Relaxed structures from a DFT study of RuO4 adsorbed on bare AlN(10-10)

They can include metastable forms and reference structures, such as a clean host or a free molecule. Learned potentials proposed many of the starting structures, and made any amorphous part.

A slab (Al48N48O4Ru), relaxed in r2SCAN+rVV10 with the first 48 atoms held:
101
Lattice="10.556 0 0 -4.6852 8.7729 0 0 0 26" pbc="T T F"
N 8.3 0.931 5.001
N 0.482 2.393 5
N 3.22 3.856 5
N 5.958 5.318 5
N -1.861 6.78 5
N 0.877 8.242 5
Al 1.306 0.851 5.201
Al 4.044 2.313 5.201
Al 6.782 3.775 5.202
Al -1.037 5.237 5.201
Al 1.701 6.699 5.201
Al 4.439 8.161 5.201
Al 6.656 0.716 5.763
N 3.024 0.928 5.84
Al -1.162 2.178 5.763
N 5.762 2.39 5.841
Al 1.576 3.64 5.763
N -2.057 3.853 5.841
Al 4.313 5.102 5.763
N 0.681 5.315 5.84
Al -3.505 6.564 5.763
N 3.419 6.777 5.84
Al -0.767 8.026 5.763
N -4.399 8.239 5.84
N 6.92 0.221 7.64
N -0.898 1.683 7.64
N 1.84 3.146 7.64
N 4.577 4.608 7.64
N -3.241 6.07 7.64
N -0.503 7.532 7.64
Al -0.009 0.019 7.68
Al 2.728 1.482 7.68
Al 5.466 2.944 7.681
Al -2.352 4.406 7.681
Al 0.386 5.868 7.68
Al 3.123 7.33 7.68
Al 5.277 0.003 8.512
N 1.644 0.218 8.535
Al 8.015 1.465 8.512
N 4.381 1.681 8.535
Al 0.197 2.927 8.512
N 7.119 3.143 8.536
Al 2.934 4.389 8.512
N -0.699 4.605 8.535
Al 5.673 5.851 8.512
N 2.038 6.067 8.535
Al -2.146 7.314 8.512
N 4.777 7.529 8.535
Al 1.359 0.732 10.325
N 8.29 0.962 10.325
Al 4.108 2.205 10.318
N 0.469 2.411 10.321
N 3.216 3.88 10.309
Al -0.991 5.128 10.346
N 5.961 5.337 10.349
Al 1.757 6.591 10.343
N -1.872 6.804 10.323
Al 4.496 8.047 10.329
N 0.871 8.264 10.32
Al 6.843 3.656 10.369
Al 1.533 3.717 11.146
Al 6.636 0.738 11.194
N 3.031 0.933 11.159
Al -1.184 2.24 11.206
N 8.472 3.898 11.25
Al 4.302 5.131 11.182
N 0.647 5.362 11.203
Al -3.484 6.586 11.234
N 3.413 6.794 11.208
Al -0.761 8.026 11.22
N 6.152 8.243 11.2
N 5.719 2.401 11.262
Al 2.716 1.548 12.874
N 1.903 3.199 12.91
N 6.958 0.212 12.996
N 9.636 1.652 13.001
N -0.514 7.504 13.03
Al 5.735 8.741 12.984
Al 5.491 2.894 13.113
N 4.591 4.562 13.058
Al 0.351 5.785 13.107
N -3.162 6.106 13.129
Al 3.151 7.307 13.065
Al -2.274 4.361 13.174
Al 2.84 4.58 13.631
N 1.53 0.377 13.666
Al 7.948 1.59 13.684
Al 5.65 5.942 13.698
Al 0.298 2.832 13.838
N 2.007 6.118 13.831
N 4.788 7.471 13.845
N 4.291 1.525 13.876
N 7.103 3.129 13.897
N -0.592 4.421 13.88
Al -2.155 7.496 13.922
Al 0.706 8.644 13.89
O 1.366 1.373 14.8
O -1.828 8.118 15.583
O 5.345 0.115 15.666
Ru 3.68 0.961 15.661
O 3.612 2.268 16.68

A slab (Al48N48O4Ru), relaxed in r2SCAN+rVV10 with the first 48 atoms held:
101
Lattice="10.556 0 0 -4.6852 8.7729 0 0 0 26" pbc="T T F"
N 8.3 0.931 5.001
N 0.482 2.393 5
N 3.22 3.856 5
N 5.958 5.318 5
N -1.861 6.78 5
N 0.877 8.242 5
Al 1.306 0.851 5.201
Al 4.044 2.313 5.201
Al 6.782 3.775 5.202
Al -1.037 5.237 5.201
Al 1.701 6.699 5.201
Al 4.439 8.161 5.201
Al 6.656 0.716 5.763
N 3.024 0.928 5.84
Al -1.162 2.178 5.763
N 5.762 2.39 5.841
Al 1.576 3.64 5.763
N -2.057 3.853 5.841
Al 4.313 5.102 5.763
N 0.681 5.315 5.84
Al -3.505 6.564 5.763
N 3.419 6.777 5.84
Al -0.767 8.026 5.763
N -4.399 8.239 5.84
N 6.92 0.221 7.64
N -0.898 1.683 7.64
N 1.84 3.146 7.64
N 4.577 4.608 7.64
N -3.241 6.07 7.64
N -0.503 7.532 7.64
Al -0.009 0.019 7.68
Al 2.728 1.482 7.68
Al 5.466 2.944 7.681
Al -2.352 4.406 7.681
Al 0.386 5.868 7.68
Al 3.123 7.33 7.68
Al 5.277 0.003 8.512
N 1.644 0.218 8.535
Al 8.015 1.465 8.512
N 4.381 1.681 8.535
Al 0.197 2.927 8.512
N 7.119 3.143 8.536
Al 2.934 4.389 8.512
N -0.699 4.605 8.535
Al 5.673 5.851 8.512
N 2.038 6.067 8.535
Al -2.146 7.314 8.512
N 4.777 7.529 8.535
Al 1.364 0.742 10.329
N 8.29 0.953 10.324
Al 4.108 2.2 10.342
N 0.471 2.413 10.313
Al 6.837 3.661 10.344
N 3.207 3.876 10.324
Al -0.979 5.13 10.334
N 5.952 5.342 10.331
Al 1.765 6.589 10.343
N -1.87 6.798 10.318
Al 4.497 8.045 10.341
N 0.86 8.26 10.331
Al 6.637 0.748 11.19
N 3.004 0.94 11.206
Al -1.171 2.219 11.19
N 5.749 2.416 11.219
Al 1.547 3.67 11.191
N -2.064 3.885 11.215
Al 4.297 5.136 11.19
N 0.658 5.339 11.215
Al -3.504 6.596 11.204
N 3.404 6.801 11.218
Al -0.794 8.043 11.204
N -4.398 8.262 11.205
N 6.925 0.192 13.034
Al 2.777 1.507 13.011
N 9.657 1.668 12.983
N 1.852 3.137 12.983
N 4.598 4.587 13.034
N -3.206 6.058 13.034
N -0.513 7.496 13.034
Al 5.813 8.766 13.011
Al 5.484 2.906 13.103
Al 8.168 4.356 13.051
Al 0.447 5.87 13.051
Al 3.144 7.294 13.102
Al 5.204 0.099 13.684
Al 7.966 1.571 13.672
N -0.634 4.484 13.717
Al 2.874 4.489 13.672
Al 5.633 5.965 13.684
N 1.626 0.251 13.803
N 4.383 1.65 13.829
N 4.801 7.51 13.829
Al 0.252 2.824 13.935
N 7.132 3.115 13.862
N 2.055 6.041 13.862
Al -2.17 7.359 13.904
O 0.637 2.103 15.468
O -2.251 7.511 15.644
Ru 1.527 0.435 15.829
O 2.8 1.163 16.645
O -4.471 8.555 16.644
